Relaxed surfaces of Ba6Sb3O (Cmc21)

Miller indices refer to the conventional cell with roughly a = 13.6 Å, b = 17.0 Å, c = 8.2 Å. A slab's termination, or an adsorbate's site, needn't be the most stable one. Unless it was free, the lattice is the bulk crystal's, which may come from another functional.

A (221) slab (36 Ba, 6 O and 18 Sb atoms, net moment 3.5 μB), relaxed in r2SCAN+rVV10 with the first 20 atoms held:
60
Lattice="10.6172 0 0 2.2386 18.9666 0 0 0 27.8666" pbc="T T F"
Ba 2.727 4.957 12.243
Ba 2.081 9.08 12.564
Ba 4.942 14.026 12.906
Ba 7.914 9.149 13.113
Ba 10.774 13.495 13.063
Sb 2.391 16.258 13.387
Sb 2.851 1.805 13.735
Ba 10.128 18.192 13.758
O 2.369 6.926 13.877
Sb 4.849 10.698 13.951
Sb 8.007 15.415 13.988
Ba 10.031 3.128 14.244
Sb 7.766 5.971 14.616
Ba 5.352 17.529 14.8
O 8.249 1.511 14.906
Ba 6.082 2.835 14.863
Sb 10.464 10.485 14.964
Ba 4.535 7.417 15.107
Ba 11.204 6.968 15.623
Ba 7.504 12.289 15.562
Ba 5.052 17.593 7.883
Ba 2.389 2.653 8.176
Ba 4.919 7.09 8.312
Ba 10.704 6.902 8.549
Ba 8.025 2.132 8.594
Sb 2.428 9.253 9.203
O 2.621 0.459 9.445
Ba 10.226 11.426 9.516
Sb 5.061 14.603 9.514
Sb 7.846 8.65 9.578
Sb 5.175 3.966 9.785
Ba 12.305 15.423 9.967
Ba 5.286 11.114 10.068
Sb 10.084 18.258 10.309
Sb 10.556 3.823 10.431
O 10.533 13.696 10.51
Ba 8.354 15.181 10.484
Ba 4.678 0.741 10.903
Ba 0.684 0.328 11.146
Ba 7.74 5.579 11.256
Ba 2.712 11.632 16.644
Ba 2.219 15.923 16.904
Ba 2.55 1.723 17.216
Ba 7.818 15.561 17.406
Ba 8.586 1.37 17.508
Sb 10.815 4.09 17.639
Ba 7.813 5.809 18.117
Sb 2.922 8.411 18.084
O 2.339 13.746 18.244
Sb 5.043 17.426 18.331
Sb 5.505 3.078 18.374
Ba 9.86 9.572 18.442
O 7.929 8.174 18.796
Sb 10.323 17.228 18.849
Sb 7.797 12.401 19.022
Ba 2.893 5.301 19.266
Ba 6.015 9.439 19.429
Ba 4.576 14.052 19.383
Ba 10.995 13.877 19.753
Ba 7.61 18.942 19.964

A (221) slab (36 Ba, 6 O and 18 Sb atoms, net moment 3.4 μB), relaxed in r2SCAN+rVV10 with the first 22 atoms held:
60
Lattice="10.6172 0 0 2.2386 18.9666 0 0 0 28.5101" pbc="T T F"
Ba 4.966 17.279 11.923
Ba 2.081 2.436 12.243
Ba 4.942 7.382 12.585
Ba 10.774 6.852 12.743
Ba 7.914 2.505 12.792
Sb 2.391 9.614 13.066
Ba 10.128 11.548 13.437
Sb 5.089 14.128 13.415
O 2.369 0.282 13.557
Sb 4.849 4.054 13.631
Sb 8.007 8.771 13.668
Ba 12.269 15.451 13.924
Sb 10.005 18.294 14.296
Ba 5.352 10.885 14.48
Ba 8.321 15.158 14.542
Sb 10.464 3.841 14.644
O 10.487 13.834 14.586
Ba 4.535 0.773 14.787
Ba 7.504 5.646 15.241
Ba 0.587 0.324 15.303
Ba 2.727 4.957 16.267
Ba 2.081 9.08 16.587
Ba 5.027 0.466 7.913
Ba 4.389 14.995 7.923
Ba 10.536 0.181 8.217
Ba 10.254 14.659 8.353
Sb 2.402 2.366 8.854
Ba 10.328 4.789 9.172
Sb 7.844 2.052 9.289
Sb 5.091 7.721 9.292
Sb 7.318 16.3 9.301
O 4.614 13.191 9.351
Ba 1.784 8.769 9.633
Ba 5.171 4.375 9.681
Sb 10.122 11.671 9.905
Ba 8.364 8.592 10.053
O 10.526 7.078 10.18
Sb 2.07 16.27 10.265
Ba 6.748 12.969 10.438
Ba 2.85 12.733 10.927
Ba 9.811 17.937 10.963
Ba 4.85 14.052 16.869
Ba 7.885 9.131 17.125
Ba 10.696 13.692 17.137
Sb 2.426 16.353 17.298
Sb 2.908 1.801 17.811
Ba 10.101 18.152 17.79
O 2.309 6.959 17.984
Sb 4.881 10.681 18.045
Sb 7.731 15.587 18.036
Ba 9.913 2.978 18.094
O 7.981 1.581 18.428
Sb 7.851 5.853 18.685
Sb 10.467 10.621 18.852
Ba 6.074 2.82 19.029
Ba 5.076 17.589 19.028
Ba 4.574 7.318 19.092
Ba 11.049 7.193 19.593
Ba 7.477 12.511 19.586
Ba 2.72 11.32 20.506

A (111) slab (24 Ba, 4 O and 12 Sb atoms, net moment 3.6 μB), relaxed in r2SCAN+rVV10 with the first 14 atoms held:
40
Lattice="10.6172 0 0 2.2386 13.0659 0 0 0 27.49" pbc="T T F"
Sb 2.391 5.107 11.456
Sb 8.007 4.112 11.743
Ba 7.504 0.641 12.188
Ba 10.128 6.807 12.449
Ba 4.966 12.716 12.926
Ba 5.352 5.835 13.211
Sb 5.089 9.248 13.285
Ba 12.269 10.326 14.205
O 10.487 8.581 14.292
Ba 2.081 3.432 14.599
Ba 8.321 9.845 14.691
O 2.369 0.964 15.121
Ba 7.914 3.315 15.139
Sb 10.005 12.884 15.5
Ba 1.618 5.814 8.108
Ba 4.333 11.857 8.34
O 10.426 4.36 8.35
Ba 8.316 5.391 8.439
Ba 10.234 11.554 8.642
O 4.587 9.697 9.147
Sb 10.057 8.265 9.245
Sb 7.25 12.72 10.033
Ba 10.758 2.733 10.137
Ba 6.741 9.285 10.176
Ba 4.912 3.063 10.272
Ba 2.832 8.856 10.554
Sb 12.657 12.321 11
Ba 4.62 1.027 16.302
Sb 4.88 4.594 16.499
Ba 4.785 8.085 16.541
Ba 10.76 7.515 16.643
Ba 0.685 0.461 16.951
Sb 10.47 4.068 17.264
Sb 2.291 10.062 17.773
Sb 7.777 8.883 18.083
Ba 7.531 5.497 18.579
Ba 9.833 11.513 18.616
Ba 2.757 3.916 19.142
Sb 3.446 0.676 19.39
Ba 5.138 10.571 19.716

A (110) slab (12 Ba, 2 O and 6 Sb atoms, net moment 1.9 μB), relaxed in r2SCAN+rVV10 with the first 8 atoms held:
20
Lattice="7.9375 0 0 0 10.6172 0 0 0 24.1803" pbc="T T F"
O 7.024 8.249 10.178
Ba 0.171 6.082 10.939
Sb 6.63 2.851 11.319
Ba 0.078 10.031 11.616
Ba 4.047 0.587 12.564
Sb 2.661 7.766 12.861
Ba 4.14 4.535 13.241
O 3.056 2.369 14.002
Ba 0.374 8.543 7.967
Ba 0.576 2.67 8.39
Sb 2.353 5.603 8.377
Ba 4.513 2.888 8.594
Sb 2.61 0.18 9.282
Ba 4.447 7.956 9.881
Ba 0.478 2.661 14.299
Sb 6.578 10.438 14.898
Ba 0.544 7.729 15.587
Sb 6.321 5.014 15.803
Ba 4.545 7.947 15.79
Ba 4.343 2.074 16.213

A (131) slab (36 Ba, 6 O and 18 Sb atoms, net moment 3.6 μB), relaxed in r2SCAN+rVV10 with the first 20 atoms held:
60
Lattice="13.2563 0 0 -1.9578 15.3976 0 0 0 27.7692" pbc="T T F"
Ba 12.25 3.644 12.185
Ba -0.055 10.054 12.292
Ba 8.42 1.335 12.418
Sb 3.264 9.635 13.018
Ba 2.309 6.111 13.154
O 10.229 2.876 13.432
Ba 6.661 8.935 13.391
Sb 3.447 15.217 13.353
Ba 1.899 0.235 13.535
Sb 11.983 7.012 13.574
Ba 8.315 12.707 14.141
Ba 9.143 4.989 14.329
Sb -1.459 12.547 14.369
Sb 5.67 5.799 14.555
Ba 1.992 12.36 14.845
Sb 1.132 3.176 15.11
O 7.896 10.402 15.123
Ba 4.604 2.625 15.267
Ba 10.28 9.573 15.396
Ba 11.108 1.855 15.584
Ba 8.36 5.094 7.961
Ba 5.345 14.382 8.034
Ba 1.487 12.188 8.424
Sb 11.562 4.662 8.825
Ba 10.957 1.372 8.878
Ba 8.306 10.772 8.903
Ba 1.711 4.442 9.132
Sb 11.724 10.622 9.204
O 3.289 13.754 9.169
Sb 7.276 2.221 9.281
Ba 3.794 8.119 9.867
Ba 4.307 0.502 10.113
Sb 7.268 7.653 10.123
Sb 0.919 1.266 10.342
Ba 10.772 7.536 10.357
Sb 7.612 13.709 10.729
O 3.128 5.811 10.751
Ba 11.127 13.458 10.947
Ba 5.502 4.81 11.115
Ba 4.275 12.541 11.288
Ba 3.903 8.395 16.359
Ba 4.819 14.8 16.531
Ba -0.151 6.287 16.87
Sb 8.132 14.343 17.287
Ba 6.929 4.834 17.592
Ba 7.033 10.854 17.585
O 2.121 7.297 17.78
Sb 3.53 11.786 17.798
Ba 11.414 13.062 17.829
Sb 10.294 4.4 17.88
Ba 1.379 1.716 18.328
Sb 11.562 9.571 18.53
Sb 5.076 1.964 18.661
O -0.26 14.775 18.669
Ba 8.711 1.609 19.048
Ba 3.424 5.551 18.961
Sb 6.123 7.77 19.022
Ba 1.593 9.231 19.261
Ba 1.86 14.249 19.56
Ba 9.497 7.266 19.738

A (021) slab (48 Ba, 8 O and 24 Sb atoms, net moment 4.5 μB), relaxed in r2SCAN+rVV10 with the first 22 atoms held:
80
Lattice="13.2563 0 0 -0.1648 23.055 0 0 0 27.2473" pbc="T T F"
Ba 13.172 7.668 12.996
Ba 6.462 19.196 12.996
Ba 1.77 3.29 13.099
Ba 10.28 11.442 13.099
Ba 8.315 14.817 13.099
Ba 3.57 22.969 13.099
O 1.35 0.786 13.154
O 7.896 12.314 13.154
Sb 5.251 3.057 13.251
Sb 10.157 5.913 13.301
Sb 11.797 14.585 13.251
Sb 3.447 17.441 13.301
Ba 8.703 2.707 13.624
Ba 6.651 6.231 13.624
Ba 3.746 9.898 13.638
Ba 1.992 14.234 13.624
Ba -0.059 17.759 13.624
Ba 10.292 21.425 13.638
O 1.726 8.721 14.51
O 8.271 20.249 14.51
Ba 0.516 0.301 15.455
Ba 7.062 11.828 15.455
Ba 12.431 7.273 8.141
Ba 10.393 11.546 8.169
Ba 5.803 18.837 8.207
O 10.64 6.209 9.112
O 3.997 17.725 9.113
Ba 2.523 9.213 9.84
Ba 9.086 20.675 9.884
Ba 6.743 1.416 10.232
Ba 11.097 16.558 10.184
Ba 4.512 5.109 10.25
Ba 9.094 7.653 10.259
Ba 11.168 4.232 10.361
Ba 0.186 13.085 10.387
Ba 4.567 15.751 10.363
Ba 2.502 19.147 10.361
Sb 1.219 5.703 10.489
Sb 12.182 9.89 10.47
Sb 7.836 17.247 10.456
Sb 5.384 21.361 10.515
Sb 10.031 0.851 11.049
Sb 12.267 19.793 11.037
Ba 0.098 0.037 11.079
Sb 5.595 8.226 11.11
Ba 6.692 11.496 11.091
Sb 3.399 12.384 11.107
Ba 7.158 22.224 15.73
Sb 10.299 1.065 16.049
Ba 2.655 6.923 16.02
Ba 0.635 10.431 16.025
Ba 2.418 19.359 16.037
Ba 11.419 4.264 16.098
Ba 9.303 7.778 16.106
Sb 12.253 19.866 16.231
Sb 5.883 8.283 16.273
Sb 3.454 12.542 16.323
Sb 8.02 15.451 16.365
Ba 4.78 15.879 16.386
Sb 1.413 3.752 16.524
Sb 10.488 10.841 16.536
Ba 8.868 18.791 16.499
Sb 3.767 22.343 16.48
Ba 11.169 14.28 16.729
Ba 4.681 2.652 16.802
O 6.523 3.515 18.241
O 12.875 15.313 18.247
Ba 4.219 10.063 18.64
Ba 11.097 22.086 18.552
Ba 8.422 2.208 18.836
Ba 6.655 5.821 18.811
Sb 1.242 8.455 18.824
Ba 1.689 14.353 18.805
Ba 12.836 17.603 18.829
Sb 10.129 5.774 18.937
Sb 2.991 17.542 18.866
Sb 7.926 21.379 18.924
Ba 4.721 20.56 19.307
Ba 0.3 5.235 19.431
Ba 11.242 9.04 19.401
